Relaxed point defects in TlHgCl3 (Pnma)

Each is one defect in a periodic cell, named by the atoms that it adds and removes. Nearby atoms may have rearranged, and its site needn't be the most stable one. Unless it was free, the lattice is the bulk crystal's, which may come from another functional.

S in place of one Cl atom (Cl35Hg12STl12, charge -1), loosely relaxed in r2SCAN+rVV10:
60
Lattice="8.9085 4.2767 0 -8.9085 8.5533 0 0 0 14.0718" pbc="T T T"
Cl 1.463 7.465 0.131
Cl 1.317 3.298 0.173
Cl -7.532 7.418 0.183
Hg -2.916 3.211 0.732
Hg 5.784 2.996 0.84
Hg -3.166 7.685 0.837
S -4.763 9.635 1.343
Cl -4.827 5.326 1.5
Cl 4.113 5.345 1.498
Tl 0.561 1.043 2.336
Tl 0.51 5.399 2.382
Tl 0.5 9.602 2.37
Cl -1.932 3.21 2.982
Cl -1.805 11.808 3.024
Cl -1.866 7.451 3.073
Cl 2.544 3.208 4.072
Cl -6.381 7.484 4.069
Cl 2.529 7.484 4.076
Tl 5.037 5.318 4.587
Tl -3.872 5.364 4.587
Tl -3.843 9.625 4.561
Cl -0.316 1.096 5.555
Cl -0.323 5.308 5.565
Cl -0.326 9.643 5.579
Hg 1.596 3.198 6.337
Hg -7.332 7.493 6.331
Hg 1.557 7.49 6.317
Cl -3.072 3.2 6.827
Cl 5.858 3.207 6.839
Cl -3.05 7.49 6.84
Cl 3.078 5.352 7.216
Cl -5.809 9.618 7.197
Cl 3.079 9.618 7.219
Hg -1.539 5.324 7.726
Hg 7.379 5.355 7.726
Hg -1.553 9.625 7.75
Cl 0.377 3.191 8.53
Cl 0.355 7.473 8.497
Cl 0.366 11.775 8.517
Tl 3.894 3.233 9.472
Tl -5.039 7.464 9.469
Tl 3.877 7.482 9.45
Cl -2.522 5.311 9.957
Cl 6.407 5.379 9.965
Cl -2.527 9.624 9.997
Cl 1.9 5.345 11.068
Cl 1.885 9.574 11.063
Cl 1.931 1.106 11.162
Tl -0.596 7.452 11.708
Tl -0.606 11.767 11.739
Tl -0.578 3.237 11.77
Cl -4.114 7.273 12.423
Cl 4.845 3.411 12.453
Cl 4.839 7.475 12.589
Hg 2.951 5.3 13.321
Hg -5.878 9.625 13.309
Hg 2.934 9.656 13.311
Cl -1.356 9.59 13.813
Cl 7.439 5.246 13.998
Cl -1.526 5.504 14.029

S in place of one Cl atom (Cl35Hg12STl12, charge +1), loosely relaxed in r2SCAN+rVV10:
60
Lattice="8.9085 4.2767 0 -8.9085 8.5533 0 0 0 14.0718" pbc="T T T"
Cl -7.546 7.341 0.181
Cl 1.371 7.546 0.209
Cl 1.736 3.211 0.639
Hg -2.623 7.191 0.619
Hg -2.742 3.17 0.744
Hg 5.808 3.254 0.672
S 3.218 1.886 1.16
Cl -4.633 5.34 1.429
Cl 4.108 5.569 1.42
Tl 0.416 9.618 2.424
Tl 0.372 0.857 2.532
Tl 0.572 5.496 2.656
Cl -2.149 11.722 2.908
Cl -1.856 3.235 3.037
Cl -1.993 7.493 2.988
Cl 2.51 3.249 4.102
Cl -6.41 7.434 4.05
Cl 2.509 7.551 4.066
Tl -3.89 5.324 4.622
Tl 4.982 5.396 4.653
Tl -3.992 9.597 4.68
Cl -0.35 1.071 5.572
Cl -0.33 5.349 5.6
Cl -0.387 9.602 5.554
Hg -7.385 7.44 6.309
Hg 1.549 7.493 6.341
Hg 1.561 3.213 6.357
Cl 5.813 3.191 6.812
Cl -3.061 7.466 6.838
Cl -3.041 3.222 6.885
Cl 3.073 5.371 7.222
Cl -5.86 9.582 7.201
Cl 3.06 9.597 7.204
Hg 7.354 5.316 7.728
Hg -1.566 5.357 7.776
Hg -1.561 9.619 7.756
Cl 0.372 3.198 8.537
Cl 0.336 7.47 8.537
Cl 0.328 11.716 8.499
Tl 3.884 3.163 9.414
Tl -4.995 7.423 9.4
Tl 3.899 7.482 9.428
Cl 6.398 5.311 9.972
Cl -2.544 9.603 10.003
Cl -2.475 5.329 10.058
Cl 1.968 0.953 11.001
Cl 1.983 9.578 11.095
Cl 1.919 5.299 11.164
Tl -0.675 3.106 11.5
Tl -0.482 7.524 11.594
Tl -0.598 11.695 11.669
Cl 4.892 3.414 12.476
Cl -4.025 7.363 12.56
Cl 4.98 7.573 12.559
Hg -5.831 9.28 13.139
Hg 3.102 5.637 13.231
Hg 2.886 9.576 13.395
Cl -1.081 5.197 13.876
Cl 7.649 5.367 13.91
Cl -1.605 9.566 13.945

S in place of one Cl atom (Cl35Hg12STl12, atomic moments summing to 0.8 μB), relaxed in r2SCAN+rVV10:
60
Lattice="8.9085 4.2767 0 -8.9085 8.5533 0 0 0 14.0718" pbc="T T T"
Cl 1.302 3.29 0.228
Cl -7.569 7.44 0.185
Cl 1.412 7.443 0.155
Hg -3.048 7.56 0.662
Hg 5.842 2.997 0.788
Hg -2.996 3.144 0.754
S -4.66 9.48 1.297
Cl -4.875 5.346 1.47
Cl 4.075 5.296 1.488
Tl 0.465 1.035 2.346
Tl 0.54 5.397 2.418
Tl 0.536 9.627 2.381
Cl -1.958 3.241 2.95
Cl -1.983 7.535 2.953
Cl -1.864 11.792 2.987
Cl 2.535 3.188 4.047
Cl -6.394 7.496 4.065
Cl 2.539 7.493 4.069
Tl 5.021 5.321 4.613
Tl -3.923 5.367 4.621
Tl -3.882 9.643 4.634
Cl -0.323 1.104 5.545
Cl -0.34 5.332 5.544
Cl -0.344 9.615 5.551
Hg 1.589 3.19 6.32
Hg -7.357 7.495 6.313
Hg 1.556 7.481 6.303
Cl -3.069 3.202 6.826
Cl 5.87 3.218 6.851
Cl -3.051 7.485 6.855
Cl 3.077 5.336 7.199
Cl -5.809 9.612 7.226
Cl 3.084 9.63 7.23
Hg -1.522 5.309 7.728
Hg 7.389 5.364 7.732
Hg -1.517 9.635 7.747
Cl 0.383 3.195 8.52
Cl 0.377 7.471 8.489
Cl 0.38 11.769 8.506
Tl -4.959 7.46 9.415
Tl 3.9 7.469 9.425
Tl 3.917 3.224 9.458
Cl -2.513 5.33 9.962
Cl 6.421 5.389 9.981
Cl -2.506 9.614 9.985
Cl 1.924 5.334 11.073
Cl 1.934 9.601 11.068
Cl 1.891 1.144 11.188
Tl -0.514 7.48 11.619
Tl -0.591 3.212 11.744
Tl -0.611 11.796 11.691
Cl -4.114 7.387 12.425
Cl 4.847 3.349 12.496
Cl 4.836 7.494 12.609
Hg 2.931 5.311 13.32
Hg 2.851 9.628 13.34
Hg -5.96 9.659 13.353
Cl -1.35 9.588 13.808
Cl 7.455 5.28 13.949
Cl -1.552 5.553 14.008
